Relaxed surfaces of Li2Ni2B (Pbam)

Miller indices refer to the conventional cell with roughly a = 5.3 Å, b = 4.9 Å, c = 4.2 Å. A slab's termination, or an adsorbate's site, needn't be the most stable one. Unless it was free, the lattice is the bulk crystal's, which may come from another functional.

A (001) slab (6 B, 12 Li and 12 Ni atoms), relaxed in r2SCAN:
30
Lattice="4.9235 0 0 0 5.2757 0 0 0 26.6746" pbc="T T F"
Li 0.002 0 7.24
Li 2.464 2.638 7.24
Ni 3.236 0.885 9.113
Ni 0.775 1.753 9.113
Ni 4.149 3.524 9.113
Ni 1.688 4.39 9.113
B 0.001 0 9.398
B 2.462 2.637 9.398
Li 1.405 0.696 11.229
Li 3.867 1.942 11.229
Li 1.058 3.334 11.229
Li 3.52 4.58 11.229
B 0 0 13.337
Ni 3.22 0.87 13.337
Ni 0.759 1.768 13.337
B 2.462 2.638 13.337
Ni 4.165 3.508 13.337
Ni 1.703 4.406 13.337
Li 1.404 0.696 15.446
Li 3.865 1.942 15.446
Li 1.057 3.334 15.446
Li 3.518 4.58 15.446
B 4.923 0 17.277
B 2.461 2.638 17.277
Ni 3.236 0.886 17.562
Ni 0.774 1.752 17.562
Ni 4.149 3.523 17.561
Ni 1.687 4.391 17.561
Li 4.921 0 19.435
Li 2.46 2.637 19.435

A (211) slab (12 B, 24 Li and 24 Ni atoms), relaxed in r2SCAN with the first 20 atoms held:
60
Lattice="6.4747 0 0 -1.0132 8.2903 0 0 0 25.6126" pbc="T T F"
B -0.507 4.145 11.1
Ni 1.943 1.974 11.756
Li 3.627 3.918 12.027
Ni 3.815 0.176 12.089
Ni 5.391 5.647 12.145
B 4.096 7.057 12.117
Li -0.037 8.011 12.07
Li 5.579 1.906 12.207
Li 1.755 6.103 12.164
Ni 0.788 3.849 12.478
B 3.237 1.679 13.134
Ni 4.674 7.798 13.791
Li 0.896 1.452 14.062
Li 3.707 5.544 14.105
Ni 0.071 6 14.123
Ni 2.66 3.181 14.18
Li 5.499 3.637 14.198
B 1.365 4.591 14.152
Li 1.835 7.729 14.242
Ni 4.532 1.383 14.513
Li 3.527 0.556 7.447
B 5.917 0.844 7.375
Li -0.177 4.577 7.622
Li 1.673 2.651 7.668
Li 4.49 6.783 7.688
Ni 1.002 6.875 7.844
B 3.958 3.619 8.061
Ni 2.761 5.061 8.125
Ni 5.316 2.327 8.232
Ni 0.829 0.442 8.453
B 2.265 6.62 9.117
Ni 4.688 4.386 9.672
Li 5.345 0.241 9.922
Li 3.515 2.173 9.897
Li -0.209 6.356 9.873
B 1.344 1.206 10.112
Ni 0.081 2.635 10.09
Li 1.748 4.352 10.072
Ni 1.663 8.12 10.133
Ni 3.552 6.276 10.462
B -0.472 7.487 15.149
Ni 1.925 5.371 15.833
Ni 6.379 0.712 16.125
Ni 3.795 3.512 16.142
B 5.124 2.155 16.19
Li 1.089 3.107 16.225
Li 3.742 7.263 16.189
Li 2.891 1.18 16.311
Li 5.687 5.28 16.397
Ni 0.758 7.295 16.616
B 3.228 5.011 17.195
Ni 5.79 2.789 17.8
Ni 1.083 1.086 18.007
Ni 2.593 6.597 18.105
B 1.427 8.12 18.224
Ni 4.541 4.694 18.41
Li 4.736 0.655 18.466
Li 0.966 4.79 18.478
Li 2.941 2.776 18.59
Li -0.764 7.05 18.694

A (221) slab (14 B, 28 Li and 28 Ni atoms), relaxed in r2SCAN with the first 28 atoms held:
70
Lattice="7.2163 0 0 3.3592 9.1477 0 0 0 25.1778" pbc="T T F"
Li 0.458 0.522 10.541
Li 5.674 5.066 10.611
Ni 4.13 2.658 10.896
B 3.359 7.215 10.934
B 6.967 7.215 10.934
Ni 6.446 2.625 10.973
Li 4.901 0.216 11.257
Li 2.901 4.76 11.328
Ni 8.774 6.96 11.53
Ni 1.801 2.188 11.994
Li 7.674 4.388 12.195
Li 5.674 8.932 12.266
B 3.608 1.933 12.589
B 7.216 1.933 12.589
Ni 4.13 6.523 12.55
Ni 6.446 6.49 12.627
Li 4.901 4.082 12.912
Li 10.117 8.625 12.982
Ni 5.415 1.678 13.184
Ni 9.018 6.053 13.648
Li 2.315 3.65 13.921
Li 7.674 8.254 13.85
Ni 0.77 1.241 14.205
B 3.608 5.799 14.243
B 7.216 5.799 14.243
Ni 3.087 1.208 14.282
Li 6.758 3.343 14.637
Li 4.901 7.947 14.566
Li 9.265 6.457 6.836
Li 4.157 2.037 6.854
Li 1.078 1.45 7.112
Li 6.225 6.284 7.448
Ni 8.545 8.767 7.375
B 6.637 8.761 7.587
Ni 2.595 3.934 7.742
Ni 7.477 3.926 7.659
B 3.208 8.589 7.681
Ni 4.951 8.374 8.3
Ni 5.164 3.649 8.704
Li 5.982 1.355 8.775
Li 3.849 5.853 8.811
Ni 7.338 7.939 9.21
Li 2.978 1.092 9.349
B 3.373 3.439 9.317
B 6.978 3.42 9.331
Ni 9.762 7.869 9.312
Li 8.238 5.58 9.366
Ni 1.561 3.09 9.899
Ni 5.159 7.461 10.387
Ni 5.416 5.553 14.791
Ni 5.655 0.776 15.279
B 0.239 0.446 15.847
Li 4.238 2.774 15.829
Li 9.554 7.433 15.811
B 3.843 0.427 15.861
Ni 8.03 5.144 15.866
Ni 3.237 5.075 15.968
Li 1.235 2.511 16.403
Li 6.726 7.161 16.367
Ni 2.052 0.217 16.474
Ni 5.625 4.639 16.878
Ni 7.98 9.079 17.436
B 7.368 4.424 17.496
Ni 10.314 9.087 17.519
B 3.938 4.252 17.591
Li 4.35 6.729 17.73
Ni 2.031 4.246 17.803
Li 6.138 2.415 18.066
Li 3.059 1.829 18.324
Li 8.527 6.557 18.342

A (111) slab (8 B, 16 Li and 16 Ni atoms), relaxed in r2SCAN with the first 16 atoms held:
40
Lattice="6.4747 0 0 2.7308 6.1691 0 0 0 24.5392" pbc="T T F"
B 1.365 0.829 10.256
B 5.968 3.913 10.256
Li 8.23 6.113 10.615
Ni 5.391 5.676 10.748
Li 3.627 4.005 11.207
Ni 1.943 2.08 11.592
Ni 7.263 4.089 11.655
Li 5.579 2.164 12.04
Ni 3.815 0.493 12.499
Li 0.976 0.056 12.632
B 3.237 2.256 12.991
B 7.84 5.34 12.991
Li 5.499 4.455 13.349
Ni 2.66 4.019 13.483
Li 7.371 2.348 13.941
Ni 5.687 0.423 14.326
Li 5.574 3.282 6.45
Ni 2.973 4.038 7.257
Li 1.568 1.542 7.489
B 3.888 2.402 7.642
B 8.606 5.723 7.622
Ni 5.309 1.26 8.109
Li 6.244 5.619 8.165
Ni 4.711 3.676 8.852
Ni 3.536 5.781 8.899
Li 1.724 3.78 9.193
Ni 6.543 2.146 9.804
Li 3.587 1.653 9.85
Ni 4.536 2.437 14.383
Li 2.933 0.481 14.859
Ni 3.78 4.967 15.244
Li 7.508 4.662 15.411
B 0.509 0.582 15.725
B 5.117 3.676 15.734
Ni 6.484 2.398 16.145
Li 2.738 2.839 16.058
Li 4.688 0.981 16.923
Ni 1.81 0.767 16.994
Ni 5.713 4.905 16.963
Li 3.175 5.052 17.756

A (311) slab (14 B, 28 Li and 28 Ni atoms), relaxed in r2SCAN:
70
Lattice="6.4747 0 0 1.7176 10.9475 0 0 0 24.6488" pbc="T T F"
Li 4.246 0.3 6.924
Li 2.198 2.966 7.163
Li 6.534 4.936 7.504
Ni 0.567 1.17 7.65
Ni 5.29 2.779 7.667
B 4.089 4.191 7.688
Li 4.537 7.183 7.825
Li 2.382 9.398 8.041
B 4.753 9.56 8.027
Ni 2.783 5.505 8.059
Ni 7.446 7.341 8.083
Ni 2.655 0.066 9.041
Ni 6.257 9.135 8.961
Li 5.441 0.445 9.211
B 1.341 1.423 9.284
Li 3.631 2.356 9.327
B 2.208 6.845 9.303
Ni 4.711 4.616 9.434
Ni 6.516 2.794 9.577
Li 1.746 4.432 9.834
Li 6.271 6.476 9.995
Li 4.332 8.565 10.333
Ni 1.629 8.177 10.542
Ni 3.525 6.285 10.551
B 5.935 4.124 10.831
B 6.788 9.526 10.777
Li 2.656 10.467 10.79
Ni 5.502 10.921 11.034
Ni 1.937 1.835 11.057
Li 5.519 1.724 11.511
Li 3.61 3.773 11.67
Ni 0.77 3.539 12.106
Ni 5.402 5.382 12.152
Li 1.766 5.797 12.219
B 3.237 1.271 12.324
B 4.096 6.745 12.324
Li 6.426 7.693 12.43
Ni 2.79 8.108 12.496
Ni 7.423 9.951 12.543
Li 4.582 9.717 12.979
Li 0.956 0.818 13.138
Ni 4.538 0.708 13.592
Ni 2.69 2.569 13.615
B 2.257 9.366 13.818
Li 5.536 3.023 13.859
B 1.405 3.964 13.872
Ni 6.564 5.313 14.107
Ni 4.667 7.205 14.098
Li 3.86 4.925 14.316
Li 1.921 7.014 14.653
Li 6.446 9.058 14.815
Ni 8.152 10.696 15.072
Ni 3.482 8.873 15.215
Li 2.844 0.186 15.321
B 5.984 6.645 15.346
B 5.134 1.119 15.365
Li 1.034 2.098 15.438
Ni 3.82 2.477 15.608
Ni 1.935 4.355 15.688
B 3.44 3.93 16.622
Li 5.81 4.092 16.608
Ni 7.221 6.149 16.565
Ni 5.409 7.985 16.59
Li 3.656 6.307 16.824
Ni 5.908 1.372 16.999
B 4.103 9.299 16.961
Ni 2.903 10.711 16.982
Li 1.658 8.554 17.145
Li 5.994 10.524 17.486
Li 2.229 2.243 17.725

A (121) slab (12 B, 24 Li and 24 Ni atoms), relaxed in r2SCAN with the first 22 atoms held:
60
Lattice="6.7464 0 0 1.5048 8.2153 0 0 0 25.6288" pbc="T T F"
Li 1.058 5.749 10.716
B 2.815 3.948 10.971
Li 4.572 2.148 11.227
Ni 5.562 6.156 11.676
Li 3.121 7.002 11.785
Ni 7.625 8.038 11.906
B 0.752 1.157 11.957
Ni 2.131 2.492 12.007
Li 6.635 3.527 12.128
Ni 4.194 4.373 12.238
Li 3.679 0.166 12.687
B 6.941 6.581 12.942
Li 1.951 4.78 13.197
Ni 1.437 0.573 13.646
Li 5.742 1.419 13.756
Ni 3.5 2.455 13.877
B 4.878 3.789 13.927
Ni 6.256 5.124 13.978
Li 4.014 6.159 14.099
Ni 1.573 7.005 14.208
Li 1.058 2.798 14.657
B 2.815 0.998 14.913
Li 4.599 5.063 6.938
B 2.853 6.917 7.247
Li 1.334 1.333 7.348
Li 6.959 6.788 7.409
Ni 4.156 0.879 7.812
B 7.498 4.291 8.005
Ni 6.224 2.901 8.167
Ni 2.224 5.469 8.154
Ni 4.289 7.311 8.295
Li 3.634 3.159 8.627
B 5.459 1.339 8.996
Li 1.94 7.744 9.249
Li 5.776 4.711 9.564
Ni 1.444 3.552 9.652
Li 2.51 1.019 9.959
Ni 3.523 5.425 10.005
B 4.849 6.814 10.042
Ni 6.291 8.065 10.028
Ni 6.826 1.727 10.279
Li 6.014 7.184 15.498
Ni 5.626 3.242 15.607
Ni 7.563 5.078 15.84
B 2.183 6.396 15.936
Ni 3.555 7.786 15.916
Li 3.243 4.069 15.957
Li 6.591 0.461 16.087
Ni 4.181 1.405 16.221
B 7.047 3.572 16.906
Li 1.909 1.864 17.018
Li 5.273 4.914 17.576
Ni 2.991 6.067 17.575
Ni 6.083 2.084 17.701
B 4.861 0.608 17.821
Ni 4.85 7.721 17.766
Ni 1.658 4.147 18.014
Li 7.306 6.613 17.991
Li 0.939 0.192 18.815
Li 3.798 2.487 18.777

A (031) slab (14 B, 28 Li and 28 Ni atoms), relaxed in r2SCAN with the first 27 atoms held:
70
Lattice="5.2757 0 0 0 13.5414 0 0 0 24.705" pbc="T T F"
Li 4.705 4.384 10.421
Li 2.067 4.346 10.519
Ni 0.875 6.495 10.795
B 0 1.959 10.852
Ni 4.401 10.964 10.909
Li 3.209 13.113 11.186
Li 0.571 13.075 11.283
Ni 1.763 1.682 11.56
B 2.638 10.688 11.617
Ni 3.513 6.152 11.673
Li 4.705 8.301 11.95
Li 2.067 8.263 12.048
Ni 0.875 10.412 12.324
Ni 4.401 1.34 12.438
B 0 5.876 12.381
Li 3.209 3.489 12.714
Li 0.571 3.451 12.812
B 2.638 1.063 13.145
Ni 1.763 5.6 13.088
Ni 3.513 10.069 13.202
Li 4.705 12.218 13.479
Li 2.067 12.18 13.576
Ni 0.875 0.787 13.853
B 0 9.793 13.91
Ni 4.401 5.257 13.967
Li 3.209 7.406 14.243
Li 0.571 7.368 14.341
Li 3.731 10.982 6.297
Li 1.011 9.023 6.495
Li 3.417 5.871 7.44
Ni 3.47 8.626 7.654
B 5.129 7.624 7.802
Ni 0.92 11.468 7.751
Ni 4.323 3.176 8.015
B 2.313 10.188 8.003
Li 0.837 5.114 8.209
Li 4.581 0.48 8.292
Ni 1.614 7.473 8.537
B 2.61 2.92 8.603
Ni 3.554 11.545 8.594
Li 1.937 0.192 8.795
Li 0.228 9.432 9.166
Ni 0.88 2.571 9.274
Ni 4.398 6.981 9.399
B 5.269 11.786 9.352
Li 2.998 9.102 9.921
Ni 1.729 11.226 10.033
Ni 3.495 2.145 10.113
B 2.621 6.718 10.051
Ni 3.699 0.494 14.627
Ni 1.775 9.587 14.643
B 2.625 5.031 14.675
Li 2.244 2.428 15.366
Ni 0.857 4.854 15.382
Li 4.912 2.541 15.488
Ni 4.293 9.176 15.462
B 0.163 0.212 15.56
Ni 1.962 13.383 15.945
Li 0.239 11.434 15.989
B 2.585 8.707 16.154
Ni 3.478 4.502 16.298
Li 4.42 6.787 16.645
Li 2.864 11.035 16.719
Ni 0.867 8.827 16.784
Ni 4.122 0.032 16.878
B 5.229 4.349 16.992
Li 1.797 6.365 17.173
Ni 1.618 3.743 17.452
Li 1.299 1.098 17.797
Li 4.052 2.701 18.131

A (122) slab (14 B, 28 Li and 28 Ni atoms), relaxed in r2SCAN with the first 27 atoms held:
70
Lattice="6.4747 0 0 2.7308 11.0253 0 0 0 24.6372" pbc="T T F"
Ni 4.532 3.041 10.637
Li 5.499 9.793 10.657
Ni 3.815 5.744 10.816
B 3.237 7.573 10.855
Ni 2.66 9.403 10.894
Ni 5.687 1.08 11.073
Li 7.451 5.354 11.053
Li 2.848 1.273 11.487
B 5.109 4.585 11.62
Li 7.371 7.898 11.753
Li 2.768 3.817 12.187
Ni 4.532 8.09 12.167
Ni 3.815 10.793 12.346
B 0.507 1.597 12.385
Ni 6.404 3.427 12.424
Ni 5.687 6.129 12.603
Li 7.451 10.403 12.583
Li 2.848 6.322 13.017
B 5.109 9.634 13.15
Li 4.64 1.922 13.283
Ni 1.801 2.114 13.697
Li 2.768 8.866 13.717
Ni 7.559 4.816 13.876
B 6.981 6.646 13.915
Ni 6.404 8.476 13.954
Ni 2.956 0.153 14.133
Li 4.72 4.427 14.113
Li 3.373 3.463 6.951
Li 7.773 10.446 7.119
B 1.102 0.373 7.445
Ni 7.305 3.967 7.712
Li 3.78 6.45 7.795
Ni 6.553 6.854 7.94
B 5.741 8.577 7.966
Ni 5.279 10.416 8.017
Ni 1.866 1.928 8.104
Li 5.72 1.919 8.274
Li 3.332 9.007 8.427
B 7.826 5.519 8.537
Li 5.428 4.723 9.055
Ni 7.225 9.015 9.088
Ni 3.845 0.734 9.308
B 3.271 2.565 9.27
Ni 2.74 4.411 9.289
Ni 1.991 7.037 9.53
Li 0.948 0.285 9.687
Li 5.466 7.272 9.945
B 7.859 10.548 10.051
Li 0.855 2.91 10.152
Li 0.195 0.303 14.685
B 2.35 3.663 14.69
Li 4.734 6.964 14.803
Li 6.499 2.887 15.103
Ni 8.249 7.178 15.248
Ni 3.664 2.463 15.389
B 4.266 0.611 15.476
Ni 7.494 9.781 15.471
Ni 3.025 5.144 15.713
Li 4.776 9.531 15.756
Li 6.956 5.151 16.29
B 2.427 8.72 16.252
Li 1.838 1.455 16.58
Ni 5.508 1.348 16.654
Ni 4.886 3.764 16.765
B 4.579 5.608 16.761
Ni 3.621 7.276 16.837
Li 6.456 7.709 16.933
Ni 2.887 10.321 17.071
Li 6.843 10.73 17.763
Li 3.081 4.9 18.227

A (010) slab (12 B, 24 Li and 24 Ni atoms), relaxed in r2SCAN:
60
Lattice="5.2757 0 0 0 8.4098 0 0 0 28.9354" pbc="T T F"
Li 4.292 4.205 7.116
Li 4.328 0 7.236
Ni 1.642 3.015 7.94
Ni 1.642 5.395 7.94
B 0.019 2.197 8.293
B 0.019 6.212 8.293
Li 1.761 0 8.748
Ni 3.55 2.119 9.025
Ni 3.55 6.29 9.025
Li 4.982 4.205 9.458
Li 4.378 0 9.822
Li 2.356 4.205 9.936
Ni 0.809 2.015 10.049
Ni 0.809 6.395 10.049
B 2.597 1.951 10.728
B 2.597 6.459 10.728
Ni 4.331 2.093 11.544
Ni 4.331 6.316 11.544
Li 0.707 0 11.768
Li 0.538 4.205 11.972
Li 3.235 0 12.165
Li 3.288 4.205 12.229
Ni 1.793 2.114 12.473
Ni 1.793 6.295 12.473
B 0.019 2.116 13.215
B 0.019 6.293 13.215
Ni 3.538 2.121 14.008
Ni 3.538 6.289 14.008
Li 4.8 0 14.411
Li 2.071 4.205 14.394
Li 2.162 0 14.524
Li 4.709 4.205 14.541
Ni 0.9 2.121 14.928
Ni 0.9 6.289 14.928
B 2.657 2.116 15.72
B 2.657 6.293 15.72
Ni 4.431 2.114 16.462
Ni 4.431 6.295 16.462
Li 0.65 4.205 16.707
Li 0.598 0 16.771
Li 3.176 4.205 16.964
Li 3.345 0 17.167
Ni 1.693 2.093 17.392
Ni 1.693 6.316 17.392
B 5.235 1.951 18.208
B 5.235 6.459 18.208
Ni 3.447 2.015 18.887
Ni 3.447 6.395 18.887
Li 4.994 4.205 18.999
Li 1.74 0 19.114
Li 2.344 4.205 19.477
Ni 0.912 2.119 19.91
Ni 0.912 6.29 19.91
Li 4.399 0 20.187
B 2.657 2.197 20.642
B 2.657 6.212 20.642
Ni 4.28 3.015 20.995
Ni 4.28 5.395 20.995
Li 1.69 0 21.699
Li 1.654 4.205 21.82

A (120) slab (20 B, 40 Li and 40 Ni atoms), relaxed in r2SCAN with the first 36 atoms held:
100
Lattice="8.4098 0 0 0 11.6436 0 0 0 25.2142" pbc="T T F"
Ni 2.102 5.35 10.513
Ni 6.307 5.35 10.513
Ni 2.102 1.513 10.627
Ni 6.307 1.513 10.627
B 2.102 3.431 10.57
B 6.307 3.431 10.57
Li 0 0.025 10.859
Li 4.205 0.025 10.859
Ni 2.102 10.367 10.888
Ni 6.307 10.367 10.888
Li 0 4.492 11.492
Li 4.205 4.492 11.492
B 2.102 6.863 11.686
B 6.307 6.863 11.686
Li 0 9.234 11.88
Li 4.205 9.234 11.88
Li 0 2.057 12.512
Li 4.205 2.057 12.512
Ni 2.102 3.358 12.483
Ni 6.307 3.358 12.483
Ni 2.102 0.569 12.744
Ni 6.307 0.569 12.744
B 2.102 10.294 12.801
B 6.307 10.294 12.801
Ni 2.102 8.376 12.858
Ni 6.307 8.376 12.858
Ni 2.102 5.587 13.119
Ni 6.307 5.587 13.119
Li 0 6.888 13.09
Li 4.205 6.888 13.09
Li 0 11.354 13.723
Li 4.205 11.354 13.723
B 2.102 2.082 13.917
B 6.307 2.082 13.917
Li 0 4.453 14.111
Li 4.205 4.453 14.111
Li 0 3.135 6.789
Li 0 6.979 7.04
Li 4.205 7.738 7.104
B 1.808 4.794 7.364
B 6.602 4.794 7.364
Li 0 11.446 7.524
Li 4.205 11.542 7.532
Li 4.205 4.609 7.574
Ni 2.045 1.258 8.114
Ni 6.365 1.258 8.114
B 2.115 8.12 8.316
B 6.295 8.12 8.316
Ni 2.119 6.243 8.417
Ni 6.291 6.243 8.417
Ni 2.141 10.018 8.394
Ni 6.268 10.018 8.394
Ni 2.028 3.51 8.652
Ni 6.382 3.51 8.652
Li 0 4.851 8.787
Li 0 9.227 9.093
Li 4.205 2.364 9.338
Li 4.205 9.332 9.27
Li 0 2.182 9.39
B 2.086 11.639 9.427
B 6.323 11.639 9.427
Li 4.205 6.695 9.904
Li 0 6.891 10.213
Ni 2.125 8.119 10.225
Ni 6.285 8.119 10.225
Ni 2.151 10.151 14.708
Ni 6.259 10.151 14.708
Ni 2.099 7.47 14.94
Ni 6.311 7.47 14.94
Li 4.205 8.846 14.86
Ni 2.091 3.62 15.021
Ni 6.319 3.62 15.021
B 2.109 5.574 15.041
B 6.301 5.574 15.041
Li 0 9.024 15.219
Ni 2.122 0.823 15.347
Ni 6.288 0.823 15.347
Li 0 2.149 15.669
Li 4.205 2.247 15.709
Li 0 6.412 16.211
Li 4.205 6.488 16.245
B 2.164 8.92 16.237
B 6.246 8.92 16.237
Li 4.205 11.235 16.307
Ni 2.107 5.202 16.863
Ni 6.303 5.202 16.863
Ni 2.143 2.772 17.115
Ni 6.267 2.772 17.115
Ni 2.006 10.677 17.072
Ni 6.404 10.677 17.072
B 2.2 0.926 17.239
B 6.21 0.926 17.239
Ni 2.047 7.504 17.403
Ni 6.363 7.504 17.403
Li 0 4.093 17.934
Li 4.205 8.995 17.868
Li 0 9.056 17.941
Li 0 0.695 17.973
Li 4.205 4.232 17.955
Li 4.205 1.191 18.486

A (110) slab (6 B, 12 Li and 12 Ni atoms), relaxed in r2SCAN with the first 13 atoms held:
30
Lattice="4.2049 0 0 0 7.2163 0 0 0 24.4286" pbc="T T F"
Li 0 4.315 10.199
Ni 2.102 3.087 10.63
Ni 2.102 0.77 10.713
Li 0 6.758 11.143
Ni 2.102 5.415 11.824
Li 0 2.315 11.923
B 2.102 0 12.471
B 2.102 3.608 12.471
Li 0 4.901 13.02
Ni 2.102 1.801 13.119
Li 0 0.458 13.799
Ni 2.102 6.446 14.229
Ni 2.102 4.13 14.313
Li 0 3.04 6.944
Ni 2.102 7.085 7.12
Ni 2.102 4.657 7.255
Li 0 6.095 7.955
Ni 2.102 2.093 8.271
B 2.102 0.246 8.887
B 2.102 3.881 8.891
Li 0 1.476 9.239
Ni 2.102 5.677 9.564
Li 0 2.888 14.92
Ni 2.102 1.648 15.4
Li 0 5.651 15.493
B 2.102 7.106 16.028
B 2.102 3.385 16.14
Ni 2.102 5.258 16.464
Li 0 0.611 16.937
Li 0 3.883 17.474

A (121) slab (12 B, 24 Li and 24 Ni atoms), relaxed in r2SCAN with the first 22 atoms held:
60
Lattice="6.7464 0 0 1.5048 8.2153 0 0 0 25.4351" pbc="T T F"
Ni 6.814 1.74 10.522
Li 1.058 5.749 10.971
B 2.815 3.948 11.227
Li 4.572 2.148 11.482
Ni 5.562 6.156 11.931
Li 3.121 7.002 12.041
B 0.752 1.157 12.212
Ni 7.625 8.038 12.162
Ni 2.131 2.492 12.262
Li 6.635 3.527 12.383
Ni 4.194 4.373 12.493
Li 3.679 0.166 12.942
B 6.941 6.581 13.197
Li 1.951 4.78 13.453
Ni 1.437 0.573 13.902
Li 5.742 1.419 14.011
Ni 3.5 2.455 14.132
B 4.878 3.789 14.183
Ni 6.256 5.124 14.233
Li 4.014 6.159 14.354
Ni 1.573 7.005 14.464
Li 1.058 2.798 14.913
Li 6.137 0.554 6.846
Li 4.389 5.03 7.131
B 2.658 7.037 7.496
Li 1.661 1.711 7.792
Ni 4.073 0.831 8.136
Li 6.621 6.477 8.109
B 7.511 4.229 8.273
Ni 6.22 2.848 8.358
Ni 2.163 5.513 8.402
Ni 4.156 7.307 8.54
Li 3.699 3.158 8.954
B 5.427 1.338 9.246
Li 1.866 7.802 9.474
Ni 1.453 3.525 9.913
Li 5.75 4.513 9.969
Ni 3.523 5.414 10.225
B 4.874 6.78 10.242
Li 2.482 0.95 10.307
Ni 6.271 8.067 10.324
B 2.805 1.024 15.161
Li 6.068 7.2 15.807
Ni 5.636 3.257 15.861
Ni 7.604 5.058 16.075
Ni 3.56 7.791 16.15
Li 3.219 3.96 16.246
B 2.217 6.386 16.172
Li 6.628 0.585 16.282
Ni 4.121 1.449 16.483
B 7.11 3.501 17.119
Ni 3.139 5.937 17.727
Li 1.859 1.613 17.786
Li 5.63 5.14 17.772
Ni 6.01 2.121 17.945
Ni 4.881 7.668 17.978
B 4.741 0.701 18.111
Ni 1.601 4.237 18.272
Li 7.849 7.182 18.507
Li 3.932 3.016 18.898
